Relaxed structures: Cmcm CaPtO3(010) on P21/c La2SiO5(10-1)

3 cells of CaPtO3(010) on 1 of La2SiO5(10-1), with [001] along [010]; the film is strained by +2.7% and +2.0% in the plane and −2.2% along its normal. The learned potential PET-MAD placed the film on the substrate, for up to three pairs of terminations. DFT then relaxed up to 6 Å on each side of the interface, with the rest of the substrate held and the rest of the film rigid, and the same atoms of each slab alone.

The interface (30 Ca, 24 La, 150 O, 30 Pt and 12 Si atoms), relaxed in r2SCAN+rVV10:
246
Lattice="7.5015 0 0 0 9.6815 0 0 0 60.48" pbc="T T F"
O 0.63 5.784 7.712
O 3.933 2.327 7.987
O 2.765 9.475 8.139
O 5.666 4.455 8.264
O 6.577 9.468 8.366
La 2.704 4.431 8.553
La 0.912 8.067 8.633
Si 3.107 1.221 8.846
Si 6.987 5.23 8.753
La 6.189 2.09 9.029
La 4.736 8.185 9.047
O 2.886 6.65 9.333
O 1.835 1.996 9.448
O 6.573 6.587 9.604
O 0.354 4.16 9.658
O 4.261 0.769 9.965
O 3.221 4.271 10.834
O 7.186 0.875 11.134
O 0.989 8.155 11.132
O 5.615 2.994 11.3
O 4.704 7.979 11.389
La 1.105 2.954 11.644
La 2.807 6.578 11.777
Si 4.332 3.73 11.926
Si 0.565 9.488 11.997
La 6.574 6.623 12.136
La 4.902 0.577 12.268
O 0.968 5.253 12.543
O 1.84 0.545 12.628
O 3.47 2.673 12.827
O 4.744 5.077 12.758
O 6.971 8.917 13.087
O 0.531 2.815 14.024
O 4.032 9.059 14.283
O 2.757 6.654 14.352
O 5.646 1.493 14.488
O 6.553 6.493 14.57
La 2.596 1.499 14.858
La 0.935 5.102 14.971
Si 6.917 2.261 15.104
Si 3.166 8.004 15.191
La 4.686 5.163 15.324
La 6.347 8.767 15.437
O 2.802 3.772 15.725
O 1.895 8.772 15.807
O 6.508 3.611 15.942
O 0.281 1.207 16.012
O 4.281 7.45 16.271
O 3.22 1.348 17.208
O 0.994 5.188 17.537
O 7.221 7.592 17.467
O 5.607 0.027 17.672
O 4.699 5.026 17.754
La 1.155 0.032 18.042
La 2.816 3.636 18.155
Si 4.335 0.794 18.288
Si 0.585 6.538 18.375
La 6.566 3.696 18.508
La 4.905 7.3 18.621
O 0.948 2.306 18.909
O 1.856 7.306 18.991
O 4.744 2.144 19.127
O 3.47 9.422 19.196
O 6.971 5.984 19.455
O 0.531 9.563 20.392
O 2.722 3.795 20.689
O 3.974 6.199 20.688
O 5.709 8.182 20.864
O 6.558 3.617 20.969
La 0.941 2.19 21.284
La 2.569 8.275 21.257
Si 6.909 9.044 21.475
Si 3.1 5.134 21.568
La 4.646 2.345 21.701
La 6.411 5.861 21.86
O 6.425 0.776 22.154
O 2.845 0.865 22.15
O 1.79 5.866 22.182
O 4.219 4.548 22.626
O 0.243 8.162 22.576
O 3.033 8.132 23.586
O 1.073 2.4 23.666
O 5.415 6.743 23.835
O 4.72 2.21 24.232
O 7.221 4.617 24.31
La 2.862 0.786 24.537
La 6.68 0.778 24.589
La 1.258 6.793 24.644
Si 4.306 7.663 24.556
Si 0.883 3.576 24.806
La 4.665 4.604 25.024
O 4.824 9.11 25.036
O 2.198 4.464 25.095
O 3.526 6.719 25.618
O 0.982 9.084 25.621
O 0.709 2.489 26.06
O 6.753 7.137 26.415
O 6.197 0.715 26.872
O 6.089 4.014 26.851
Pt 7.358 8.813 27.382
Pt 6.94 2.398 27.661
Pt 7.044 5.639 27.673
O 0.823 7.09 28.309
O 0.517 0.815 28.544
O 5.347 5.647 28.624
O 5.316 2.281 28.78
O 0.162 4.003 28.855
O 6.209 8.574 28.947
Ca 5.293 0.614 30.023
Ca 0.985 8.79 30.005
Ca 1.305 2.344 30.071
Ca 5.352 3.948 30.058
Ca 1.331 5.583 30.086
Ca 5.172 7.153 30.152
O 3.585 2.372 31.189
O 3.586 5.587 31.177
O 3.594 8.82 31.167
O 6.737 2.345 31.28
O 6.733 5.613 31.267
O 6.657 8.823 31.372
O 1.418 0.714 31.679
O 1.432 3.969 31.699
O 1.415 7.221 31.685
Pt 3.293 0.755 32.449
Pt 7.057 0.75 32.519
Pt 3.3 3.976 32.464
Pt 7.063 3.974 32.498
Pt 3.286 7.216 32.458
Pt 7.058 7.206 32.519
O 5.182 0.758 33.257
O 5.182 3.986 33.257
O 5.182 7.213 33.257
O 2.984 2.374 33.728
O 7.385 2.361 33.727
O 2.984 5.601 33.728
O 7.385 5.589 33.727
O 2.984 8.829 33.728
O 7.385 8.816 33.727
Ca 1.434 0.753 34.887
Ca 5.183 2.372 34.888
Ca 1.434 3.98 34.887
Ca 5.183 5.599 34.888
Ca 1.434 7.208 34.887
Ca 5.183 8.826 34.888
O 3.634 0.749 36.045
O 6.731 0.759 36.046
O 3.634 3.976 36.045
O 6.731 3.986 36.046
O 3.634 7.204 36.045
O 6.731 7.213 36.046
O 1.431 2.366 36.517
O 1.431 5.593 36.517
O 1.431 8.82 36.517
Pt 3.308 2.368 37.295
Pt 7.058 2.367 37.295
Pt 3.308 5.596 37.295
Pt 7.058 5.594 37.295
Pt 3.308 8.823 37.295
Pt 7.058 8.822 37.295
O 5.182 2.372 38.074
O 5.182 5.599 38.074
O 5.182 8.826 38.074
O 7.385 0.748 38.544
O 2.984 0.761 38.545
O 2.984 3.988 38.545
O 7.385 3.975 38.544
O 2.984 7.215 38.545
O 7.385 7.202 38.544
Ca 5.183 0.758 39.706
Ca 1.434 2.367 39.704
Ca 5.183 3.986 39.706
Ca 1.434 5.594 39.704
Ca 5.183 7.213 39.706
Ca 1.434 8.821 39.704
O 3.634 2.363 40.863
O 6.731 2.372 40.864
O 3.634 5.59 40.863
O 6.731 5.599 40.864
O 3.634 8.817 40.863
O 6.731 8.827 40.864
O 1.431 0.752 41.335
O 1.431 3.979 41.335
O 1.431 7.207 41.335
Pt 3.308 0.755 42.113
Pt 7.058 0.754 42.113
Pt 3.308 3.982 42.113
Pt 7.058 3.981 42.113
Pt 3.308 7.209 42.113
Pt 7.058 7.208 42.113
O 5.182 0.758 42.892
O 5.182 3.986 42.892
O 5.182 7.213 42.892
O 2.984 2.374 43.363
O 7.385 2.361 43.362
O 2.984 5.601 43.363
O 7.385 5.589 43.362
O 2.984 8.829 43.363
O 7.385 8.816 43.362
Ca 1.434 0.753 44.522
Ca 5.183 2.372 44.523
Ca 1.434 3.98 44.522
Ca 5.183 5.599 44.523
Ca 1.434 7.208 44.522
Ca 5.183 8.826 44.523
O 3.634 0.749 45.68
O 6.731 0.759 45.681
O 3.634 3.976 45.68
O 6.731 3.986 45.681
O 3.634 7.204 45.68
O 6.731 7.213 45.681
O 1.431 2.366 46.152
O 1.431 5.593 46.152
O 1.431 8.82 46.152
Pt 3.298 2.365 46.897
Pt 7.055 2.37 46.947
Pt 3.298 5.592 46.897
Pt 7.055 5.598 46.947
Pt 3.298 8.819 46.897
Pt 7.055 8.825 46.947
O 5.176 2.365 47.695
O 5.176 5.592 47.695
O 5.176 8.819 47.695
O 2.954 0.752 48.122
O 2.954 3.979 48.122
O 2.954 7.206 48.122
O 7.334 0.757 48.241
O 7.334 3.984 48.241
O 7.334 7.211 48.241
Ca 5.002 0.752 49.256
Ca 1.563 2.364 49.342
Ca 5.002 3.979 49.256
Ca 1.563 5.591 49.342
Ca 5.002 7.207 49.256
Ca 1.563 8.818 49.342
O 3.804 2.369 50.508
O 3.804 5.596 50.508
O 3.804 8.824 50.508
O 1.517 0.749 50.839
O 1.517 3.976 50.839
O 1.517 7.203 50.839
Pt 3.235 0.758 51.757
Pt 3.235 3.985 51.757
Pt 3.235 7.212 51.757
O 3.086 2.368 52.885
O 3.086 5.595 52.885
O 3.086 8.822 52.885

The strained slab of Cmcm CaPtO3(010) alone (30 Ca, 90 O and 30 Pt atoms), relaxed in r2SCAN+rVV10:
150
Lattice="7.5015 0 0 0 9.6815 0 0 0 40.32" pbc="T T F"
O 6.934 0.761 6.983
O 6.934 3.988 6.983
O 6.934 7.215 6.983
Pt 7.12 2.375 8.116
Pt 7.12 5.602 8.116
Pt 7.12 8.829 8.116
O 5.418 2.375 9.051
O 5.418 5.602 9.051
O 5.418 8.829 9.051
O 0.146 0.761 9.393
O 0.146 3.989 9.393
O 0.146 7.216 9.393
Ca 5.416 0.761 10.505
Ca 5.416 3.988 10.505
Ca 5.416 7.215 10.505
Ca 1.324 2.376 10.578
Ca 1.324 5.603 10.578
Ca 1.324 8.83 10.578
O 3.685 2.381 11.633
O 3.685 5.608 11.633
O 3.685 8.835 11.633
O 6.8 2.373 11.756
O 6.8 5.6 11.756
O 6.8 8.828 11.756
O 1.523 0.762 12.172
O 1.523 3.99 12.172
O 1.523 7.217 12.172
Pt 3.399 0.767 12.917
Pt 3.399 3.995 12.917
Pt 3.399 7.222 12.917
Pt 7.149 0.76 12.97
Pt 7.149 3.987 12.97
Pt 7.149 7.214 12.97
O 5.28 0.767 13.715
O 5.28 3.995 13.715
O 5.28 7.222 13.715
O 3.082 2.383 14.185
O 7.483 2.371 14.184
O 3.082 5.611 14.185
O 7.483 5.598 14.184
O 3.082 8.838 14.185
O 7.483 8.825 14.184
Ca 1.532 0.762 15.344
Ca 5.281 2.381 15.346
Ca 1.532 3.99 15.344
Ca 5.281 5.608 15.346
Ca 1.532 7.217 15.344
Ca 5.281 8.835 15.346
O 3.732 0.758 16.503
O 6.829 0.768 16.504
O 3.732 3.986 16.503
O 6.829 3.995 16.504
O 3.732 7.213 16.503
O 6.829 7.222 16.504
O 1.529 2.375 16.975
O 1.529 5.602 16.975
O 1.529 8.829 16.975
Pt 3.406 2.377 17.753
Pt 7.156 2.376 17.753
Pt 3.406 5.605 17.753
Pt 7.156 5.603 17.753
Pt 3.406 8.832 17.753
Pt 7.156 8.831 17.753
O 5.28 2.381 18.532
O 5.28 5.608 18.532
O 5.28 8.835 18.532
O 3.082 0.77 19.003
O 7.483 0.757 19.002
O 3.082 3.997 19.003
O 7.483 3.984 19.002
O 3.082 7.224 19.003
O 7.483 7.211 19.002
Ca 5.281 0.767 20.163
Ca 1.532 2.376 20.162
Ca 5.281 3.995 20.163
Ca 1.532 5.603 20.162
Ca 5.281 7.222 20.163
Ca 1.532 8.83 20.162
O 3.732 2.372 21.32
O 6.829 2.381 21.322
O 3.732 5.599 21.32
O 6.829 5.609 21.322
O 3.732 8.826 21.32
O 6.829 8.836 21.322
O 1.529 0.761 21.792
O 1.529 3.989 21.792
O 1.529 7.216 21.792
Pt 3.406 0.764 22.57
Pt 7.156 0.763 22.57
Pt 3.406 3.991 22.57
Pt 7.156 3.99 22.57
Pt 3.406 7.218 22.57
Pt 7.156 7.217 22.57
O 5.28 0.767 23.349
O 5.28 3.995 23.349
O 5.28 7.222 23.349
O 3.082 2.383 23.82
O 7.483 2.371 23.819
O 3.082 5.611 23.82
O 7.483 5.598 23.819
O 3.082 8.838 23.82
O 7.483 8.825 23.819
Ca 1.532 0.762 24.979
Ca 5.281 2.381 24.981
Ca 1.532 3.99 24.979
Ca 5.281 5.608 24.981
Ca 1.532 7.217 24.979
Ca 5.281 8.835 24.981
O 3.732 0.758 26.138
O 6.829 0.768 26.139
O 3.732 3.986 26.138
O 6.829 3.995 26.139
O 3.732 7.213 26.138
O 6.829 7.222 26.139
O 1.529 2.375 26.61
O 1.529 5.602 26.61
O 1.529 8.829 26.61
Pt 3.396 2.374 27.355
Pt 7.153 2.38 27.405
Pt 3.396 5.601 27.355
Pt 7.153 5.607 27.405
Pt 3.396 8.829 27.355
Pt 7.153 8.834 27.405
O 5.274 2.374 28.153
O 5.274 5.601 28.153
O 5.274 8.828 28.153
O 3.052 0.761 28.58
O 3.052 3.988 28.58
O 3.052 7.215 28.58
O 7.432 0.766 28.698
O 7.432 3.993 28.698
O 7.432 7.22 28.698
Ca 5.1 0.761 29.714
Ca 5.1 3.989 29.714
Ca 5.1 7.216 29.714
Ca 1.661 2.373 29.799
Ca 1.661 5.6 29.799
Ca 1.661 8.827 29.799
O 3.901 2.378 30.966
O 3.901 5.605 30.966
O 3.901 8.833 30.966
O 1.615 0.758 31.296
O 1.615 3.985 31.296
O 1.615 7.212 31.296
Pt 3.333 0.767 32.215
Pt 3.333 3.994 32.215
Pt 3.333 7.221 32.215
O 3.184 2.377 33.342
O 3.184 5.604 33.342
O 3.184 8.832 33.342
